Relaxed structures from a DFT study of the gas-phase ligand exchange Cu(iPr-amd) + SiH2Cl2 → CuCl + SiH2ClN(C(CH3)(NCH(CH3)2))(CH(CH3)2); iPr-amd: N,N'-diisopropylacetamidinate

They can include metastable forms and fragments. Learned potentials proposed many of the starting structures.

A free molecule (8 C, 1 Cl, 19 H, 2 N and 1 Si atoms, singlet), relaxed in ωB97X-D3(BJ):
31
pbc="F F F"
C 0.67 -1.914 0.625
H 0.753 -2.516 -0.292
H -0.063 -2.403 1.283
H 1.645 -1.901 1.127
C 0.224 -0.523 0.289
N -0.955 -0.217 -0.309
C -1.982 -1.191 -0.684
H -1.589 -2.179 -0.395
C -2.202 -1.214 -2.198
H -1.255 -1.414 -2.723
H -2.595 -0.251 -2.549
H -2.921 -2.005 -2.466
C -3.277 -0.968 0.099
H -3.718 0.007 -0.148
H -4.009 -1.755 -0.143
H -3.084 -0.997 1.183
N 0.86 0.587 0.498
Si -0.712 1.572 -0.365
H 0.186 2.122 -1.404
H -0.923 2.343 0.877
Cl -2.554 2.159 -1.32
C 2.194 0.765 1.042
H 2.372 0.007 1.828
C 2.274 2.148 1.685
H 1.521 2.255 2.481
H 3.271 2.32 2.119
H 2.085 2.929 0.932
C 3.247 0.59 -0.056
H 3.081 1.326 -0.858
H 4.262 0.734 0.346
H 3.192 -0.416 -0.501

The products' complex (8 C, 2 Cl, 1 Cu, 19 H, 2 N and 1 Si atoms, singlet), relaxed in ωB97X-D3(BJ):
33
pbc="F F F"
Cu 2.186 -0.476 0.001
C -1.993 -0.313 -0.56
H -2.074 -0.059 -1.626
H -2.379 -1.336 -0.422
H -2.635 0.36 0.018
C -0.565 -0.264 -0.075
N 0.421 -0.798 -0.698
C 0.249 -1.582 -1.929
H -0.805 -1.877 -2.048
C 0.665 -0.714 -3.116
H 0.038 0.188 -3.189
H 0.577 -1.277 -4.058
H 1.713 -0.392 -3
C 1.095 -2.848 -1.818
H 0.794 -3.448 -0.946
H 0.984 -3.465 -2.723
H 2.161 -2.589 -1.704
N -0.297 0.344 1.155
C -0.898 1.676 1.416
H -1.987 1.561 1.562
C -0.319 2.288 2.689
H -0.786 3.269 2.861
H 0.767 2.435 2.594
H -0.52 1.671 3.577
C -0.634 2.6 0.226
H -1.057 3.598 0.417
H 0.451 2.703 0.067
H -1.08 2.223 -0.707
Cl -0.985 -1.092 3.803
Si 0.47 -0.605 2.403
H 0.892 -1.884 1.811
H 1.523 0.11 3.129
Cl 4.029 -0.008 0.888

The reactants' complex (8 C, 2 Cl, 1 Cu, 19 H, 2 N and 1 Si atoms, singlet), relaxed in ωB97X-D3(BJ):
33
pbc="F F F"
Cu 0.89 -0.311 1.19
C -1.536 0.775 -1.682
H -0.967 0.908 -2.614
H -2.273 -0.025 -1.856
H -2.077 1.704 -1.467
C -0.614 0.382 -0.553
N 0.207 -0.665 -0.625
C 0.453 -1.43 -1.832
H -0.465 -1.462 -2.448
C 1.574 -0.8 -2.667
H 1.321 0.232 -2.959
H 1.769 -1.38 -3.585
H 2.503 -0.763 -2.075
C 0.801 -2.867 -1.449
H 0.001 -3.311 -0.838
H 0.952 -3.494 -2.342
H 1.734 -2.887 -0.861
N -0.53 1.01 0.61
C -1.392 2.092 1.043
H -1.583 2.788 0.203
C -2.74 1.564 1.546
H -3.391 2.384 1.892
H -2.579 0.868 2.386
H -3.271 1.015 0.752
C -0.667 2.878 2.134
H -1.275 3.726 2.489
H -0.454 2.221 2.993
H 0.292 3.267 1.758
Cl 3.979 -1.316 0.699
Si 2.487 -1.725 2.029
H 1.836 -3.014 1.735
H 1.653 -0.412 2.525
Cl 3.364 -1.953 3.869
